Relaxed structures: Cd(0001) on Al-ended V2AlC(0001) (211 MAX structure)

The metal film is strained to fit the substrate, and the learned potential PET-MAD placed it. DFT then relaxed the substrate's upper half and the film's two nearest planes, with the rest of the film rigid.

The substrate's slab alone (14 Al, 14 C and 28 V atoms), relaxed in r2SCAN+rVV10:
56
Lattice="-7.1999 2.4941 0 -5.7599 -4.9883 0 0 0 33.7791" pbc="T T F"
V -8.642 -3.323 5.5
V -5.762 -3.323 5.5
V -10.082 -0.829 5.5
V -7.202 -0.829 5.5
V -4.322 -0.829 5.5
V -1.442 -0.829 5.5
V -5.762 1.665 5.5
C -5.762 -4.986 6.545
C -10.082 -2.492 6.545
C -7.202 -2.492 6.545
C -4.322 -2.492 6.545
C -8.642 0.002 6.545
C -5.762 0.002 6.545
C -2.882 0.002 6.545
V -7.202 -4.155 7.695
V -11.522 -1.661 7.695
V -8.642 -1.661 7.695
V -5.762 -1.661 7.695
V -2.882 -1.661 7.695
V -7.202 0.833 7.695
V -4.322 0.833 7.695
Al -8.64 -3.325 9.853
Al -5.76 -3.325 9.853
Al -10.08 -0.831 9.853
Al -7.2 -0.831 9.853
Al -4.32 -0.831 9.853
Al -1.44 -0.831 9.853
Al -5.76 1.663 9.853
V -7.2 -4.157 12.003
V -11.52 -1.663 12.003
V -8.64 -1.663 12.003
V -5.76 -1.663 12.003
V -2.88 -1.663 12.003
V -7.2 0.831 12.003
V -4.32 0.831 12.003
C -10.08 -2.494 13.129
C -7.2 -2.494 13.129
C -4.32 -2.494 13.129
C -8.64 0 13.129
C -5.76 0 13.129
C -2.88 0 13.129
C 0 0 13.129
V -8.64 -3.326 14.257
V -5.76 -3.326 14.257
V -10.08 -0.832 14.257
V -7.2 -0.832 14.257
V -4.32 -0.832 14.257
V -1.44 -0.832 14.257
V -5.76 1.663 14.257
Al -7.199 -4.156 16.409
Al -11.519 -1.662 16.409
Al -8.639 -1.662 16.409
Al -5.759 -1.662 16.409
Al -2.879 -1.662 16.409
Al -7.199 0.833 16.409
Al -4.319 0.833 16.409

The strained film alone (28 Cd atoms), relaxed in r2SCAN+rVV10:
28
Lattice="-7.1999 2.4941 0 -5.7599 -4.9883 0 0 0 33.7791" pbc="T T F"
Cd -8.101 -3.632 18.622
Cd -5.427 -2.563 18.622
Cd -10.364 -1.85 18.622
Cd -2.752 -1.494 18.622
Cd -7.689 -0.781 18.622
Cd -5.015 0.288 18.622
Cd -7.278 2.069 18.622
Cd -6.464 -3.865 21.49
Cd -3.789 -2.796 21.49
Cd -8.726 -2.083 21.49
Cd -6.052 -1.014 21.49
Cd -3.378 0.054 21.49
Cd -8.315 0.767 21.49
Cd -5.641 1.836 21.49
Cd -8.099 -3.636 24.27
Cd -5.425 -2.567 24.27
Cd -10.362 -1.855 24.27
Cd -2.751 -1.498 24.27
Cd -7.688 -0.786 24.27
Cd -5.014 0.283 24.27
Cd -7.277 2.065 24.27
Cd -6.454 -3.874 27.055
Cd -3.779 -2.805 27.055
Cd -8.716 -2.092 27.055
Cd -6.042 -1.023 27.055
Cd -3.368 0.046 27.055
Cd -8.305 0.758 27.055
Cd -5.631 1.827 27.055
